Relaxed structures from a DFT study of an O vacancy in amorphous Ga2O3

They can include metastable forms and reference structures, such as a clean host or a free molecule. Learned potentials proposed many of the starting structures, and made any amorphous part.

A periodic cell (Ga72O107), relaxed in r2SCAN:
179
Lattice="12.8758 0 0 0 12.8758 0 0 0 12.8758" pbc="T T T"
Ga 3.285 0.67 0.015
O 0.183 2.951 0.034
O 12.72 6.218 0.016
Ga 1.081 7.68 0.115
Ga 11.028 9.4 0.192
O 2.995 3.715 0.252
O 7.9 6.23 0.322
O 2.5 9.029 0.303
O 1.205 11.298 0.328
Ga 11.407 2.234 0.729
Ga 1.687 2.238 0.828
O 2.546 6.559 0.775
Ga 3.828 7.895 0.809
O 12.69 8.893 0.924
O 12.152 0.48 1.021
Ga 4.826 3.13 0.971
O 8.314 12.063 0.97
O 4.806 1.25 1.089
O 10.829 4.306 1.167
Ga 6.72 7.411 1.2
Ga 6.952 10.792 1.183
O 6.423 4.085 1.315
O 9.582 2.046 1.445
O 7.591 9.047 1.386
Ga 12.238 5.428 1.547
Ga 2.689 5.078 1.928
O 10.394 9.353 1.927
Ga 1.242 10.447 1.999
Ga 8.874 0.494 2.151
O 4.828 8.639 2.169
O 5.571 11.442 2.191
O 0.861 4.827 2.449
Ga 5.531 0.389 2.56
O 3.926 3.72 2.552
O 11.417 6.729 2.576
O 1.601 2.299 2.72
O 11.775 2.336 2.655
Ga 11.946 8.485 2.687
O 2.76 11.098 2.685
O 7.218 1.133 2.811
O 6.335 6.471 2.779
Ga 12.027 0.223 2.885
Ga 7.036 4.746 2.884
Ga 8.832 9.221 2.85
Ga 10.037 3.195 3.013
O 8.863 4.726 3.062
O 0.955 8.794 3.06
Ga 4.281 10.317 3.123
O 12.822 11.354 3.123
O 3.388 6.274 3.306
O 10.213 12.769 3.296
Ga 0.183 3.362 3.514
O 8.871 7.523 3.646
O 8.022 10.669 3.565
Ga 10.112 5.998 3.707
Ga 4.916 7.377 3.732
Ga 3.204 2.426 3.758
O 4.427 0.971 3.924
O 11.229 4.397 4.051
O 6.451 3.653 4.276
O 9.26 2.149 4.436
O 11.383 9.124 4.403
Ga 7.407 2.011 4.523
Ga 1.977 8.428 4.523
O 3.757 8.817 4.455
O 12.278 0.87 4.658
O 6.198 8.379 4.722
Ga 12.607 10.472 4.775
O 4.668 11.193 4.838
Ga 3.18 5.588 5.034
Ga 10.386 0.676 5.086
O 2.285 1.356 5.145
Ga 7.683 7.398 5.092
O 3.142 3.779 5.2
Ga 7.764 11.456 5.17
O 6.902 0.307 5.261
O 0.45 3.817 5.304
Ga 3.618 12.751 5.332
O 10.759 6.453 5.431
O 4.945 6.068 5.53
O 1.838 6.843 5.452
O 1.102 9.553 5.705
Ga 10.537 8.241 5.806
Ga 5.188 9.649 5.754
Ga 11.87 4.916 5.872
O 7.731 5.667 5.856
O 9.317 12.119 5.935
Ga 0.592 0.189 5.973
Ga 6.178 4.525 5.975
O 12.058 11.653 6.063
O 2.108 11.932 6.094
Ga 1.745 2.814 6.19
O 8.733 8.485 6.162
O 6.813 10.458 6.448
O 6.824 2.699 6.592
Ga 6.259 0.854 6.889
O 10.404 1.362 6.897
O 4.505 0.408 7.046
O 0.582 1.584 7.18
O 4.515 8.707 7.201
O 11.25 9.122 7.232
Ga 1.882 10.385 7.25
O 12.835 5.965 7.256
Ga 1.405 7.078 7.285
O 11.053 4.177 7.441
Ga 9.301 0.043 7.621
Ga 4.95 6.907 7.566
Ga 7.51 9.132 7.594
Ga 8.259 6.045 7.676
O 3.02 6.242 7.707
O 6.866 7.336 7.716
O 5.238 4.908 7.753
Ga 11.651 10.877 7.773
O 2.408 3.201 7.881
O 7.647 0.672 8.086
Ga 11.045 2.49 8.19
O 9.882 6.626 8.246
O 1.414 8.672 8.231
O 0.536 11.327 8.165
O 3.442 10.798 8.295
Ga 7.789 2.652 8.356
Ga 3.391 4.609 8.377
O 7.732 4.533 8.55
Ga 11.543 5.648 8.606
O 10.458 12.009 8.679
Ga 3.862 12.575 8.665
Ga 10.502 8.442 8.832
Ga 1.3 2.038 8.927
O 8.865 9.231 8.856
Ga 4.54 9.377 9.063
O 6.378 9.898 9.108
O 9.419 2.354 9.241
O 2.234 0.407 9.282
O 12.36 2.27 9.435
O 6.204 2.614 9.407
Ga 5.99 4.456 9.49
O 11.877 7.393 9.469
O 4.772 7.503 9.51
O 11.612 9.964 9.648
Ga 0.395 8.975 9.82
Ga 0.982 12.014 9.786
O 5.225 12.669 9.92
O 4.07 4.458 10.048
O 12.269 4.987 10.252
Ga 7.777 9.726 10.303
O 1.618 3.044 10.532
O 1.459 10.419 10.553
Ga 10.691 11.633 10.57
O 12.514 12.635 10.83
Ga 5.732 1.61 10.911
O 6.53 5.538 10.882
O 4.181 9.837 10.882
O 8.917 10.94 10.937
Ga 12.665 3.306 11.016
Ga 5.837 7.245 10.957
Ga 9.168 1.969 11.081
Ga 11.91 6.638 11.236
O 0.653 7.828 11.219
O 7.511 8.11 11.154
Ga 5.115 11.382 11.24
O 3.888 1.563 11.304
Ga 3.292 3.343 11.294
O 7.405 1.017 11.417
O 10.079 5.826 11.37
O 9.872 0.315 11.484
O 10.864 2.817 11.772
O 8.421 3.549 11.928
Ga 8.911 7.144 11.927
O 10.417 8.193 11.892
O 5.513 3.277 12.041
Ga 2.56 10.443 12.012
Ga 8.239 12.323 11.974
O 6.636 11.044 12.184
Ga 9.978 4.357 12.41
Ga 6.931 4.495 12.427
O 11.177 11.02 12.352
O 3.734 11.846 12.408
Ga 12.591 12.142 12.616
O 5.334 7.36 12.765

A periodic cell (Ga72O107), relaxed in HSE06:
179
Lattice="12.8758 0 0 0 12.8758 0 0 0 12.8758" pbc="T T T"
Ga 3.291 0.673 0.017
O 0.183 2.933 0.025
O 12.729 6.215 0.011
Ga 1.085 7.677 0.104
O 3 3.711 0.241
Ga 11.037 9.388 0.198
O 7.9 6.238 0.316
O 2.505 9.012 0.267
O 1.185 11.28 0.333
Ga 11.414 2.235 0.738
Ga 1.691 2.247 0.831
O 2.553 6.562 0.786
Ga 3.832 7.899 0.799
O 12.691 8.871 0.929
O 12.139 0.472 1.029
Ga 4.822 3.133 0.963
O 8.307 12.076 0.968
O 4.801 1.256 1.1
O 10.844 4.303 1.159
Ga 6.727 7.414 1.193
Ga 6.95 10.802 1.186
O 6.408 4.104 1.313
O 7.582 9.056 1.397
O 9.591 2.054 1.458
Ga 12.241 5.434 1.541
Ga 2.69 5.086 1.938
O 10.398 9.342 1.929
Ga 1.236 10.467 2.018
Ga 8.87 0.504 2.146
O 4.815 8.648 2.165
O 5.581 11.448 2.209
O 0.862 4.829 2.441
O 3.914 3.721 2.54
Ga 5.528 0.395 2.566
O 11.425 6.726 2.579
O 1.603 2.312 2.72
O 11.782 2.337 2.661
Ga 11.951 8.48 2.69
O 2.769 11.103 2.666
O 7.217 1.135 2.812
O 6.339 6.479 2.77
Ga 8.834 9.219 2.848
Ga 12.011 0.218 2.891
Ga 7.04 4.753 2.878
Ga 10.043 3.198 3.019
O 8.867 4.729 3.054
O 0.953 8.815 3.072
Ga 4.28 10.326 3.127
O 12.819 11.359 3.137
O 3.405 6.273 3.313
O 10.2 12.784 3.297
Ga 0.187 3.369 3.509
O 8.037 10.661 3.579
Ga 10.116 5.998 3.703
Ga 4.918 7.393 3.71
O 8.874 7.525 3.651
Ga 3.202 2.429 3.757
O 4.422 0.973 3.925
O 11.226 4.4 4.049
O 6.471 3.662 4.278
O 9.258 2.156 4.44
O 3.76 8.822 4.446
O 11.392 9.117 4.405
Ga 7.408 2.016 4.515
Ga 1.983 8.434 4.527
O 12.262 0.851 4.665
O 6.191 8.364 4.727
Ga 12.609 10.465 4.782
O 4.653 11.189 4.847
Ga 3.196 5.594 5.037
Ga 10.377 0.688 5.088
O 2.291 1.363 5.143
Ga 7.684 7.396 5.093
O 3.124 3.788 5.186
Ga 7.771 11.462 5.171
O 6.907 0.317 5.263
O 0.439 3.811 5.299
Ga 3.613 12.758 5.34
O 10.765 6.452 5.423
O 4.952 6.05 5.55
O 1.861 6.852 5.461
O 1.116 9.564 5.703
Ga 10.537 8.235 5.799
Ga 5.192 9.645 5.751
Ga 11.87 4.915 5.871
O 7.731 5.671 5.862
O 9.314 12.137 5.935
Ga 0.58 0.185 5.978
Ga 6.186 4.531 5.98
O 12.066 11.639 6.074
O 2.1 11.943 6.095
Ga 1.742 2.817 6.183
O 8.736 8.475 6.161
O 6.823 10.447 6.433
O 6.811 2.711 6.598
Ga 6.258 0.868 6.883
O 10.408 1.362 6.907
O 4.51 0.406 7.048
O 0.594 1.582 7.173
O 4.532 8.707 7.203
O 11.244 9.119 7.224
O 12.837 5.969 7.251
Ga 1.411 7.075 7.289
Ga 1.877 10.394 7.252
O 11.066 4.177 7.442
Ga 9.304 0.047 7.623
Ga 4.955 6.908 7.575
Ga 7.513 9.126 7.586
Ga 8.258 6.045 7.679
O 3.021 6.248 7.729
O 6.87 7.335 7.712
O 5.234 4.914 7.77
Ga 11.649 10.868 7.779
O 2.396 3.217 7.875
O 7.651 0.687 8.07
Ga 11.034 2.498 8.197
O 9.884 6.616 8.241
O 1.399 8.673 8.225
O 0.532 11.323 8.172
O 3.444 10.796 8.285
Ga 7.78 2.659 8.359
Ga 3.39 4.612 8.383
O 7.722 4.537 8.548
Ga 11.551 5.648 8.602
O 10.443 11.989 8.677
Ga 3.858 12.571 8.663
Ga 10.508 8.429 8.817
O 8.871 9.213 8.847
Ga 1.299 2.037 8.915
Ga 4.554 9.383 9.059
O 6.392 9.896 9.099
O 9.411 2.362 9.244
O 2.227 0.403 9.277
O 12.359 2.267 9.426
O 6.204 2.617 9.411
Ga 5.982 4.454 9.495
O 11.87 7.382 9.471
O 4.791 7.513 9.514
O 11.612 9.952 9.639
Ga 0.396 8.976 9.817
Ga 0.975 12.014 9.788
O 5.211 12.669 9.924
O 4.063 4.442 10.051
O 12.261 4.977 10.251
Ga 7.791 9.709 10.286
O 1.611 3.034 10.523
O 1.456 10.421 10.552
Ga 10.68 11.625 10.571
O 12.506 12.617 10.836
Ga 5.735 1.618 10.913
O 6.516 5.528 10.893
O 4.181 9.853 10.866
O 8.902 10.936 10.935
Ga 12.661 3.294 11.009
Ga 5.848 7.241 10.96
Ga 9.166 1.964 11.081
O 7.522 8.1 11.145
Ga 11.914 6.628 11.233
O 0.644 7.825 11.213
Ga 5.107 11.389 11.245
O 3.895 1.566 11.312
Ga 3.274 3.332 11.289
O 7.405 1.016 11.41
O 10.087 5.821 11.385
O 9.859 0.305 11.472
O 10.866 2.804 11.776
O 8.43 3.544 11.939
Ga 8.918 7.139 11.929
O 10.419 8.182 11.908
O 5.53 3.264 12.047
Ga 2.552 10.444 12.01
Ga 8.228 12.32 11.97
O 6.622 11.068 12.2
O 11.171 11.005 12.349
Ga 9.989 4.345 12.407
Ga 6.936 4.484 12.429
O 3.717 11.847 12.402
Ga 12.576 12.134 12.623
O 5.343 7.378 12.763

A periodic cell (Ga72O107), relaxed in r2SCAN:
179
Lattice="12.8758 0 0 0 12.8758 0 0 0 12.8758" pbc="T T T"
Ga 3.3 0.665 0.014
O 0.187 2.897 0.026
Ga 1.089 7.662 0.109
Ga 10.931 9.393 0.14
O 2.993 3.702 0.247
O 7.877 6.24 0.305
O 2.489 9.014 0.308
O 1.181 11.254 0.358
Ga 11.405 2.223 0.733
Ga 1.7 2.22 0.832
O 2.553 6.551 0.792
Ga 3.821 7.89 0.821
O 12.566 8.747 0.81
O 12.147 0.466 1.038
Ga 4.835 3.131 0.96
O 8.322 12.077 0.963
O 4.823 1.25 1.081
O 10.855 4.295 1.199
Ga 6.696 7.422 1.192
Ga 6.965 10.8 1.177
O 6.434 4.082 1.308
O 9.585 2.053 1.445
O 7.583 9.05 1.389
Ga 12.258 5.433 1.551
Ga 2.696 5.072 1.936
O 10.384 9.388 1.918
Ga 1.294 10.561 2.075
Ga 8.876 0.5 2.156
O 4.837 8.649 2.162
O 5.592 11.449 2.195
O 3.936 3.717 2.546
O 0.872 4.824 2.464
Ga 5.541 0.396 2.561
O 11.422 6.735 2.562
Ga 11.934 8.506 2.629
O 1.61 2.292 2.722
O 11.781 2.322 2.667
O 2.822 11.194 2.717
O 7.225 1.145 2.816
O 6.329 6.475 2.772
Ga 12.016 0.25 2.906
Ga 7.035 4.752 2.878
Ga 8.828 9.225 2.85
Ga 10.041 3.206 3.011
O 0.955 8.855 2.982
O 8.864 4.736 3.055
Ga 4.313 10.327 3.131
O 12.832 11.391 3.161
O 3.392 6.274 3.311
O 10.205 12.777 3.311
Ga 0.193 3.355 3.514
O 8.87 7.528 3.644
O 8.026 10.672 3.572
Ga 10.114 6.009 3.699
Ga 4.914 7.38 3.733
Ga 3.216 2.428 3.76
O 4.445 0.979 3.929
O 11.236 4.404 4.04
O 6.452 3.663 4.275
O 9.263 2.165 4.44
O 3.744 8.831 4.427
O 11.394 9.101 4.391
Ga 7.409 2.02 4.532
Ga 1.962 8.441 4.471
O 12.265 0.869 4.688
O 6.196 8.387 4.718
Ga 12.582 10.466 4.787
O 4.69 11.197 4.849
Ga 3.17 5.6 5.046
Ga 10.372 0.686 5.101
O 2.3 1.353 5.141
Ga 7.684 7.407 5.095
O 3.139 3.787 5.197
Ga 7.772 11.455 5.178
O 6.916 0.307 5.266
O 0.448 3.803 5.304
Ga 3.624 12.752 5.329
O 10.743 6.447 5.432
O 1.807 6.859 5.407
O 4.943 6.082 5.527
O 1.103 9.552 5.678
Ga 10.54 8.237 5.816
Ga 5.204 9.656 5.762
Ga 11.865 4.906 5.851
O 7.727 5.675 5.856
O 9.324 12.11 5.949
Ga 0.583 0.168 5.986
Ga 6.179 4.529 5.972
O 12.056 11.634 6.087
O 2.114 11.927 6.09
Ga 1.748 2.803 6.186
O 8.734 8.481 6.174
O 6.825 10.457 6.458
O 6.83 2.696 6.585
Ga 6.268 0.848 6.894
O 10.384 1.364 6.908
O 4.514 0.401 7.05
O 0.59 1.57 7.178
O 12.818 5.973 7.231
Ga 1.389 7.084 7.243
O 4.503 8.709 7.184
Ga 1.893 10.377 7.239
O 11.251 9.093 7.258
O 11.052 4.161 7.421
Ga 4.939 6.908 7.541
Ga 9.309 0.023 7.639
O 3 6.214 7.631
Ga 7.511 9.134 7.62
O 5.23 4.905 7.741
Ga 8.246 6.054 7.679
O 6.853 7.338 7.717
Ga 11.668 10.847 7.8
O 2.409 3.185 7.878
O 7.658 0.674 8.093
Ga 11.043 2.483 8.195
O 1.416 8.662 8.212
O 0.555 11.315 8.17
O 9.867 6.616 8.281
O 3.445 10.791 8.301
Ga 7.793 2.653 8.354
Ga 3.383 4.605 8.358
O 7.724 4.534 8.544
Ga 11.518 5.644 8.562
O 10.507 12.026 8.688
Ga 3.872 12.568 8.669
Ga 1.305 2.011 8.919
Ga 10.509 8.439 8.898
O 8.87 9.216 8.875
Ga 4.548 9.373 9.056
O 6.382 9.888 9.116
O 2.241 0.387 9.291
O 9.421 2.377 9.252
O 12.354 2.204 9.434
O 6.196 2.613 9.393
Ga 5.979 4.455 9.479
O 11.888 7.355 9.494
O 4.715 7.492 9.48
O 11.64 9.939 9.653
Ga 0.416 8.945 9.819
Ga 0.987 11.993 9.798
O 5.232 12.667 9.931
O 4.051 4.457 10.034
O 12.258 4.891 10.179
Ga 7.803 9.723 10.334
O 1.613 3.02 10.525
O 1.453 10.393 10.573
Ga 10.672 11.691 10.585
O 8.84 11.108 10.784
Ga 5.732 1.622 10.906
O 6.5 5.547 10.864
Ga 5.771 7.244 10.938
O 4.186 9.822 10.887
O 12.533 12.629 10.854
Ga 12.66 3.227 11.012
Ga 9.173 2.022 11.097
O 7.414 8.108 11.127
Ga 12.111 6.475 11.176
O 0.749 7.74 11.174
Ga 5.122 11.368 11.239
O 3.893 1.565 11.305
Ga 3.283 3.341 11.287
O 7.411 1.083 11.444
O 9.887 0.376 11.53
O 10.235 5.99 11.577
O 10.001 8.566 11.745
O 10.866 2.863 11.782
O 8.454 3.645 11.897
Ga 8.859 7.201 11.927
O 5.515 3.294 12.031
Ga 2.566 10.422 12.02
Ga 8.23 12.377 11.972
O 6.644 11.059 12.19
O 11.144 11.039 12.345
Ga 10.009 4.417 12.442
Ga 6.926 4.525 12.419
O 3.727 11.834 12.405
Ga 12.578 12.12 12.638
O 5.305 7.337 12.764
O 12.832 6.104 12.864

A periodic cell (Ga72O107), relaxed in HSE06:
179
Lattice="12.8758 0 0 0 12.8758 0 0 0 12.8758" pbc="T T T"
Ga 3.304 0.667 0.018
O 0.186 2.888 0.018
Ga 1.089 7.663 0.099
O 2.998 3.7 0.235
Ga 10.945 9.391 0.155
O 7.879 6.244 0.298
O 2.494 9.001 0.273
O 1.168 11.243 0.362
Ga 11.413 2.227 0.743
Ga 1.702 2.232 0.833
O 2.557 6.557 0.801
Ga 3.824 7.895 0.809
O 12.577 8.744 0.827
O 12.138 0.463 1.044
Ga 4.828 3.134 0.952
O 8.313 12.088 0.964
O 4.816 1.257 1.092
O 10.866 4.293 1.188
Ga 6.706 7.424 1.183
Ga 6.961 10.81 1.182
O 6.416 4.101 1.307
O 7.573 9.059 1.4
O 9.595 2.06 1.459
Ga 12.258 5.438 1.545
Ga 2.696 5.083 1.946
O 10.389 9.377 1.927
Ga 1.282 10.57 2.085
Ga 8.871 0.51 2.151
O 4.819 8.659 2.158
O 5.598 11.456 2.213
O 3.921 3.72 2.534
O 0.871 4.827 2.455
Ga 5.537 0.403 2.566
O 11.427 6.732 2.565
Ga 11.94 8.499 2.638
O 1.612 2.306 2.72
O 11.787 2.325 2.674
O 2.821 11.191 2.699
O 7.223 1.147 2.818
O 6.332 6.484 2.762
Ga 8.828 9.223 2.849
Ga 12.002 0.244 2.91
Ga 7.038 4.758 2.873
Ga 10.046 3.207 3.018
O 8.867 4.738 3.048
O 0.954 8.868 3
Ga 4.307 10.337 3.135
O 12.826 11.393 3.171
O 3.409 6.276 3.316
O 10.193 12.792 3.31
Ga 0.198 3.363 3.507
O 8.871 7.53 3.648
O 8.038 10.665 3.584
Ga 10.116 6.008 3.695
Ga 4.916 7.398 3.709
Ga 3.213 2.433 3.759
O 4.439 0.983 3.929
O 11.232 4.406 4.038
O 6.47 3.672 4.277
O 9.261 2.17 4.444
O 3.748 8.836 4.423
O 11.404 9.096 4.396
Ga 7.41 2.025 4.526
Ga 1.969 8.448 4.481
O 12.252 0.85 4.692
O 6.19 8.372 4.723
Ga 12.586 10.462 4.793
O 4.671 11.194 4.857
Ga 3.188 5.606 5.046
Ga 10.364 0.695 5.102
O 2.307 1.364 5.139
Ga 7.684 7.404 5.096
O 3.121 3.798 5.183
Ga 7.776 11.461 5.178
O 6.92 0.317 5.267
O 0.437 3.797 5.298
Ga 3.618 12.761 5.336
O 10.75 6.446 5.424
O 1.835 6.868 5.42
O 4.949 6.065 5.547
O 1.117 9.564 5.679
Ga 11.864 4.905 5.85
Ga 10.54 8.231 5.809
Ga 5.206 9.653 5.758
O 7.727 5.678 5.863
O 9.32 12.128 5.947
Ga 0.569 0.165 5.993
Ga 6.185 4.534 5.977
O 12.062 11.622 6.097
O 2.104 11.94 6.092
Ga 1.744 2.807 6.178
O 8.737 8.473 6.169
O 6.833 10.446 6.443
O 6.818 2.706 6.589
Ga 6.266 0.861 6.888
O 10.392 1.361 6.918
O 4.518 0.4 7.052
O 0.6 1.571 7.171
O 12.823 5.973 7.225
O 4.522 8.709 7.188
O 11.246 9.092 7.248
Ga 1.887 10.387 7.241
Ga 1.397 7.08 7.251
O 11.064 4.162 7.422
Ga 9.312 0.027 7.639
Ga 4.945 6.908 7.551
Ga 7.516 9.128 7.609
Ga 8.247 6.052 7.681
O 3.003 6.223 7.662
O 6.86 7.337 7.711
O 5.227 4.91 7.758
Ga 11.664 10.839 7.805
O 2.396 3.202 7.871
O 7.661 0.687 8.077
Ga 11.032 2.491 8.2
O 1.402 8.664 8.206
O 0.549 11.313 8.177
O 9.872 6.606 8.271
O 3.446 10.79 8.288
Ga 7.784 2.659 8.356
Ga 3.383 4.606 8.363
O 7.715 4.537 8.543
Ga 11.528 5.642 8.559
O 10.483 12 8.69
Ga 3.867 12.565 8.666
Ga 1.304 2.013 8.908
Ga 10.517 8.427 8.878
O 8.877 9.202 8.863
Ga 4.561 9.38 9.053
O 6.396 9.885 9.107
O 2.234 0.385 9.284
O 9.412 2.383 9.253
O 12.354 2.206 9.423
O 6.197 2.615 9.397
Ga 5.971 4.452 9.485
O 11.882 7.343 9.491
O 4.74 7.502 9.487
O 11.642 9.925 9.643
Ga 0.417 8.949 9.816
Ga 0.98 11.995 9.799
O 5.217 12.667 9.932
O 4.045 4.439 10.037
O 12.256 4.887 10.182
Ga 7.814 9.704 10.312
O 1.605 3.009 10.517
O 1.45 10.399 10.571
Ga 10.662 11.68 10.591
O 8.839 11.073 10.817
Ga 5.734 1.628 10.909
O 6.488 5.535 10.876
Ga 5.79 7.24 10.942
O 4.185 9.841 10.87
O 12.526 12.616 10.857
Ga 12.656 3.219 11.005
Ga 9.169 2.011 11.094
O 7.436 8.096 11.119
Ga 12.102 6.473 11.173
O 0.73 7.744 11.171
Ga 5.112 11.378 11.244
O 3.9 1.566 11.312
Ga 3.267 3.328 11.282
O 7.41 1.074 11.433
O 9.869 0.359 11.511
O 10.232 5.966 11.568
O 10.866 2.844 11.784
O 10.04 8.528 11.776
O 8.459 3.631 11.911
Ga 8.874 7.189 11.928
O 5.533 3.279 12.037
Ga 2.558 10.427 12.017
Ga 8.217 12.367 11.97
O 6.625 11.086 12.208
O 11.149 11.03 12.345
Ga 10.018 4.399 12.435
Ga 6.932 4.511 12.421
O 3.713 11.837 12.4
Ga 12.571 12.12 12.642
O 5.316 7.361 12.76
O 12.826 6.116 12.862
